Relaxed point defects in MoMn4N5 (I4/m)

Each is one defect in a periodic cell, named by the atoms that it adds and removes. Nearby atoms may have rearranged, and its site needn't be the most stable one. Unless it was free, the lattice is the bulk crystal's, which may come from another functional.

One N vacancy (Mn40Mo10N49, net moment 0.1 μB), relaxed in r2SCAN:
99
Lattice="6.6564 6.7445 0 -6.7095 6.7977 0 -3.3282 -3.3723 10.4737" pbc="T T T"
N -0.645 2.019 0
Mn 1.318 2.633 0
Mn -1.282 4.119 0
N 0.693 4.729 0
Mn 2.625 5.403 0
Mn -4.079 5.511 0
N 4.698 6.025 0
N -2.102 6.117 0
Mo -6.547 6.835 0
Mo -0.037 6.802 0
N 1.993 7.465 0
Mn 4.055 8.032 0
Mn -2.659 8.152 0
N -0.721 8.866 0
Mn 1.273 9.435 0
N -3.424 10.095 0
N 3.319 10.114 0
Mn -1.356 10.868 0
N 0.705 11.527 0
N 1.329 2.595 2.045
Mo -3.345 3.392 1.988
N -2.729 8.09 2.049
N -2.627 1.335 2.108
Mn -0.71 2.047 2.109
N -1.329 4.111 2.114
Mn -5.973 4.745 2.11
Mn 0.709 4.682 2.069
N 2.618 5.419 2.079
N -4.058 5.482 2.074
Mn 4.634 6.031 2.084
Mn -2.063 6.066 2.099
N -6.658 6.799 2.101
N -0.036 6.787 2.061
Mn -4.692 7.477 2.07
Mn 2.014 7.483 2.1
Mn -0.769 8.853 2.07
N 1.29 9.445 2.118
N -1.354 10.887 2.092
Mo 3.321 3.365 2.215
Mo -0.026 6.77 4.117
Mn -2.627 1.343 4.181
N -0.724 2.064 4.188
Mn 1.268 2.641 4.187
N -3.351 3.407 4.182
N 3.321 3.365 4.198
Mn -1.334 4.104 4.193
N -5.984 4.723 4.181
N 0.672 4.71 4.186
Mn -4.07 5.441 4.187
Mn 2.584 5.474 4.192
N -2.05 6.027 4.195
N 4.652 6.027 4.155
N -4.685 7.482 4.213
N 2.005 7.511 4.201
Mn -2.651 8.051 4.196
N -0.736 8.819 4.179
Mn 1.293 9.438 4.192
Mn -1.329 10.874 4.169
Mo -6.682 6.797 4.29
Mo -3.354 10.169 6.184
Mn -2.06 -0.732 6.287
N -0.008 -0.007 6.276
Mn -4.662 0.731 6.28
N -2.656 1.337 6.287
Mn -0.744 2.102 6.282
N -5.378 2.654 6.278
N 1.324 2.655 6.319
N -8.013 4.109 6.26
N -1.323 4.139 6.273
Mn -5.979 4.679 6.277
Mn 0.701 4.716 6.292
N -4.064 5.446 6.294
N 2.605 5.436 6.285
Mn -2.035 6.066 6.281
N -0.022 6.779 6.291
Mn -4.657 7.501 6.305
N -2.656 8.095 6.292
Mn -0.742 8.813 6.286
Mo -3.354 3.398 6.357
Mo -0.007 -0.008 8.258
N -1.999 -0.777 8.429
N -4.657 0.739 8.36
Mn -2.619 1.309 8.405
N -0.71 2.047 8.395
N -7.386 2.11 8.399
Mn -5.391 2.694 8.375
Mn 1.305 2.659 8.39
N -3.364 3.415 8.413
Mn -8.02 4.105 8.403
Mn -1.314 4.111 8.373
N -6.057 4.718 8.424
N 0.701 4.708 8.366
Mn 2.618 5.42 8.364
Mn -4.097 5.481 8.404
N -2.038 6.073 8.356
N -4.682 7.514 8.382
Mn -2.644 8.117 8.363
N -3.33 10.171 8.373
Mo -0.017 6.764 8.485
